Relaxed structures: R-3m RbHoS2(0001) on Fm-3m MgO(100)

6 cells of RbHoS2(0001) on 10 of MgO(100), with [2-1-10] along [010]; the film is strained by +4.0% and +0.1% in the plane and −1.4% along its normal. The learned potential PET-MAD placed the film on the substrate, for up to three pairs of terminations. DFT then relaxed up to 6 Å on each side of the interface, with the rest of the substrate held and the rest of the film rigid, and the same atoms of each slab alone.

The interface (18 Ho, 90 Mg, 90 O, 18 Rb and 36 S atoms), relaxed in r2SCAN+rVV10:
252
Lattice="-5.9181 5.9181 0 -8.8772 -5.9181 0 0 0 56" pbc="T T F"
O -7.4 -4.439 6.763
Mg -8.88 -2.959 6.779
Mg -5.921 -2.959 6.779
O -10.359 -1.48 6.763
O -7.4 -1.48 6.763
O -4.441 -1.48 6.763
Mg -11.839 0 6.779
Mg -8.88 0 6.779
Mg -5.921 0 6.779
Mg -2.962 0 6.779
Mg -0.003 0 6.779
O -10.359 1.479 6.763
O -7.4 1.479 6.763
O -4.441 1.479 6.763
O -1.482 1.479 6.763
Mg -8.88 2.959 6.779
Mg -5.921 2.959 6.779
Mg -2.962 2.959 6.779
O -7.4 4.438 6.763
O -4.441 4.438 6.763
Mg -7.4 -4.439 8.867
O -8.88 -2.96 8.886
O -5.921 -2.96 8.886
Mg -10.359 -1.48 8.867
Mg -7.4 -1.48 8.867
Mg -4.441 -1.48 8.867
O -11.839 -0.001 8.886
O -8.88 -0.001 8.886
O -5.921 0 8.886
O -2.962 0 8.886
O -0.003 0 8.886
Mg -10.359 1.479 8.867
Mg -7.4 1.479 8.867
Mg -4.441 1.479 8.867
Mg -1.482 1.479 8.867
O -8.88 2.958 8.886
O -5.921 2.958 8.886
O -2.962 2.958 8.886
Mg -7.4 4.439 8.867
Mg -4.441 4.439 8.867
O -7.399 -4.439 10.979
Mg -8.879 -2.959 10.961
Mg -5.92 -2.959 10.961
O -10.358 -1.48 10.979
O -7.4 -1.48 10.979
O -4.44 -1.48 10.979
Mg -11.838 0 10.961
Mg -8.879 0 10.961
Mg -5.92 0 10.961
Mg -2.961 0 10.961
Mg -0.002 0 10.961
O -10.359 1.479 10.979
O -7.4 1.479 10.979
O -4.44 1.479 10.979
O -1.481 1.479 10.979
Mg -8.879 2.959 10.961
Mg -5.92 2.959 10.961
Mg -2.961 2.959 10.961
O -7.4 4.438 10.979
O -4.44 4.438 10.979
Mg -7.398 -4.439 13.062
O -8.877 -2.959 13.062
O -5.918 -2.959 13.062
Mg -10.357 -1.479 13.062
Mg -7.398 -1.479 13.062
Mg -4.439 -1.48 13.062
O -11.836 0 13.062
O -8.877 0 13.062
O -5.918 0 13.062
O -2.959 0 13.062
O 0 0 13.062
Mg -10.357 1.479 13.062
Mg -7.398 1.48 13.062
Mg -4.439 1.48 13.062
Mg -1.479 1.48 13.062
O -8.877 2.959 13.062
O -5.918 2.959 13.062
O -2.959 2.959 13.062
Mg -7.398 4.439 13.062
Mg -4.439 4.439 13.062
O -7.398 -4.439 15.154
Mg -8.877 -2.959 15.154
Mg -5.918 -2.959 15.154
O -10.357 -1.479 15.154
O -7.398 -1.479 15.154
O -4.439 -1.48 15.154
Mg -11.836 0 15.154
Mg -8.877 0 15.154
Mg -5.918 0 15.154
Mg -2.959 0 15.154
Mg 0 0 15.154
O -10.357 1.479 15.154
O -7.398 1.48 15.154
O -4.439 1.48 15.154
O -1.479 1.48 15.154
Mg -8.877 2.959 15.154
Mg -5.918 2.959 15.154
Mg -2.959 2.959 15.154
O -7.398 4.439 15.154
O -4.439 4.439 15.154
Mg -7.398 -4.439 17.246
O -8.877 -2.959 17.246
O -5.918 -2.959 17.246
Mg -10.357 -1.479 17.246
Mg -7.398 -1.479 17.246
Mg -4.439 -1.48 17.246
O -11.836 0 17.246
O -8.877 0 17.246
O -5.918 0 17.246
O -2.959 0 17.246
O 0 0 17.246
Mg -10.357 1.479 17.246
Mg -7.398 1.48 17.246
Mg -4.439 1.48 17.246
Mg -1.48 1.48 17.246
O -8.877 2.959 17.246
O -5.918 2.959 17.246
O -2.959 2.959 17.246
Mg -7.398 4.439 17.246
Mg -4.439 4.439 17.246
Mg -5.917 -2.96 19.35
Mg -11.835 -0.001 19.35
O -7.397 -4.439 19.352
Mg -8.877 -2.959 19.351
O -10.356 -1.48 19.352
O -7.397 -1.48 19.354
O -4.438 -1.48 19.351
Mg -8.876 0 19.351
Mg -5.917 -0.001 19.351
Mg -2.958 0 19.35
O -10.356 1.479 19.351
O -7.396 1.478 19.354
O -4.438 1.479 19.352
O -1.479 1.479 19.352
Mg -8.876 2.958 19.35
Mg -5.916 2.958 19.35
Mg -2.958 2.958 19.35
O -7.396 4.437 19.353
O -4.438 4.438 19.352
Mg -5.917 5.917 19.35
Mg -10.351 -4.44 21.46
Mg -7.4 -4.439 21.459
O -8.879 -2.959 21.456
O -5.913 -2.961 21.452
Mg -10.352 -1.481 21.46
Mg -7.397 -1.48 21.461
Mg -4.438 -1.481 21.458
O -11.832 -0.001 21.452
O -8.879 0 21.456
O -5.912 -0.003 21.457
O -2.959 -0.001 21.452
Mg -10.353 1.478 21.457
Mg -7.392 1.478 21.462
Mg -4.44 1.479 21.461
O -8.878 2.958 21.452
O -5.912 2.956 21.457
O -2.957 2.958 21.454
Mg -7.39 4.436 21.459
Mg -4.441 4.437 21.461
O -5.916 5.917 21.455
Mg -11.833 -2.96 23.528
Mg -5.925 -2.959 23.535
Mg -11.84 0.005 23.526
Mg -2.95 -0.008 23.524
Mg -8.863 2.955 23.534
O -7.394 -4.441 23.568
Mg -8.87 -2.963 23.562
O -13.307 -1.482 23.587
O -10.359 -1.477 23.604
O -7.395 -1.483 23.568
O -4.433 -1.485 23.605
Mg -14.792 -0.002 23.566
Mg -8.866 -0.005 23.553
Mg -5.923 -0.003 23.558
O -10.355 1.481 23.605
O -7.394 1.478 23.57
O -4.43 1.474 23.605
O -1.483 1.479 23.588
Mg -5.915 2.956 23.571
O -7.395 4.438 23.571
Rb -11.276 -1.017 27.212
Rb -3.421 0.975 27.194
Rb -10.31 2.937 27.22
S -9.039 -1.688 29.235
S -5.077 -0.707 29.207
S -1.156 0.287 29.227
S -11.979 1.259 29.207
S -8.057 2.257 29.232
S -4.088 3.234 29.204
Ho -6.769 -2.355 30.625
Ho -13.676 -0.382 30.619
Ho -5.785 1.591 30.624
Ho -10.663 -3.356 30.677
Ho -2.772 -1.38 30.676
Ho -9.677 0.59 30.68
S -8.379 -4.024 32.084
S -11.374 -1.054 32.087
S -7.392 -0.077 32.086
S -3.482 0.92 32.09
S -10.385 2.893 32.088
S -6.407 3.87 32.083
Rb -9.079 -1.742 34.404
Rb -5.134 -0.756 34.404
Rb -1.188 0.23 34.404
Rb -12.038 1.217 34.404
Rb -8.093 2.203 34.404
Rb -4.147 3.189 34.404
S -10.718 -3.382 36.723
S -6.772 -2.396 36.723
S -2.827 -1.409 36.723
S -13.677 -0.423 36.723
S -9.732 0.564 36.723
S -5.786 1.55 36.723
Ho -8.422 -4.044 38.155
Ho -11.382 -1.085 38.155
Ho -7.436 -0.099 38.155
Ho -3.491 0.888 38.155
Ho -10.395 2.86 38.155
Ho -6.45 3.847 38.155
S -9.086 -1.749 39.586
S -5.141 -0.762 39.586
S -1.195 0.224 39.586
S -12.045 1.21 39.586
S -8.1 2.197 39.586
S -4.154 3.183 39.586
Rb -10.723 -3.386 41.904
Rb -6.778 -2.4 41.904
Rb -2.832 -1.414 41.904
Rb -13.682 -0.427 41.904
Rb -9.737 0.559 41.904
Rb -5.791 1.545 41.904
S -8.467 -4.065 44.203
S -11.389 -1.115 44.2
S -7.481 -0.12 44.203
S -3.498 0.857 44.2
S -10.403 2.83 44.2
S -6.494 3.826 44.203
Ho -5.193 -0.787 45.631
Ho -12.097 1.186 45.631
Ho -4.207 3.159 45.631
Ho -9.094 -1.786 45.694
Ho -1.203 0.187 45.694
Ho -8.108 2.159 45.694
S -10.788 -3.425 47.122
S -6.811 -2.449 47.091
S -2.897 -1.452 47.122
S -13.716 -0.477 47.091
S -9.801 0.521 47.122
S -5.825 1.496 47.091
Rb -11.485 -1.149 49.149
Rb -3.594 0.824 49.149
Rb -10.498 2.796 49.149

The strained slab of R-3m RbHoS2(0001) alone (18 Ho, 18 Rb and 36 S atoms), relaxed in r2SCAN+rVV10:
72
Lattice="-5.9181 5.9181 0 -8.8772 -5.9181 0 0 0 35.84" pbc="T T F"
Rb -11.272 -1.027 6.993
Rb -3.378 0.948 6.993
Rb -10.29 2.921 6.993
S -9.033 -1.7 8.996
S -5.066 -0.722 8.965
S -1.141 0.274 8.997
S -11.971 1.25 8.965
S -8.047 2.247 8.995
S -4.08 3.223 8.966
Ho -10.653 -3.366 10.443
Ho -6.762 -2.366 10.384
Ho -2.762 -1.394 10.442
Ho -13.666 -0.394 10.385
Ho -9.667 0.579 10.442
Ho -5.776 1.579 10.384
S -8.37 -4.033 11.847
S -11.365 -1.064 11.849
S -7.384 -0.088 11.847
S -3.474 0.909 11.849
S -10.379 2.882 11.849
S -6.398 3.858 11.847
Rb -9.073 -1.754 14.171
Rb -5.127 -0.768 14.171
Rb -1.182 0.218 14.171
Rb -12.032 1.205 14.171
Rb -8.086 2.191 14.171
Rb -4.141 3.177 14.171
S -10.711 -3.394 16.49
S -6.766 -2.408 16.49
S -2.821 -1.421 16.49
S -13.671 -0.435 16.49
S -9.725 0.551 16.49
S -5.78 1.538 16.49
Ho -8.416 -4.056 17.922
Ho -11.375 -1.097 17.922
Ho -7.43 -0.111 17.922
Ho -3.484 0.876 17.922
Ho -10.389 2.848 17.922
Ho -6.443 3.835 17.922
S -9.079 -1.761 19.353
S -5.134 -0.774 19.353
S -1.189 0.212 19.353
S -12.039 1.198 19.353
S -8.093 2.185 19.353
S -4.148 3.171 19.353
Rb -10.717 -3.398 21.671
Rb -6.771 -2.412 21.671
Rb -2.826 -1.426 21.671
Rb -13.676 -0.439 21.671
Rb -9.73 0.547 21.671
Rb -5.785 1.534 21.671
S -8.461 -4.077 23.97
S -11.383 -1.127 23.967
S -7.474 -0.132 23.97
S -3.492 0.845 23.967
S -10.397 2.818 23.967
S -6.488 3.814 23.97
Ho -5.186 -0.799 25.398
Ho -12.091 1.174 25.398
Ho -4.2 3.147 25.398
Ho -9.088 -1.798 25.461
Ho -1.197 0.175 25.461
Ho -8.101 2.147 25.461
S -10.781 -3.437 26.889
S -6.805 -2.461 26.858
S -2.89 -1.464 26.889
S -13.709 -0.489 26.858
S -9.795 0.509 26.889
S -5.818 1.484 26.858
Rb -11.479 -1.161 28.916
Rb -3.588 0.812 28.916
Rb -10.492 2.784 28.916
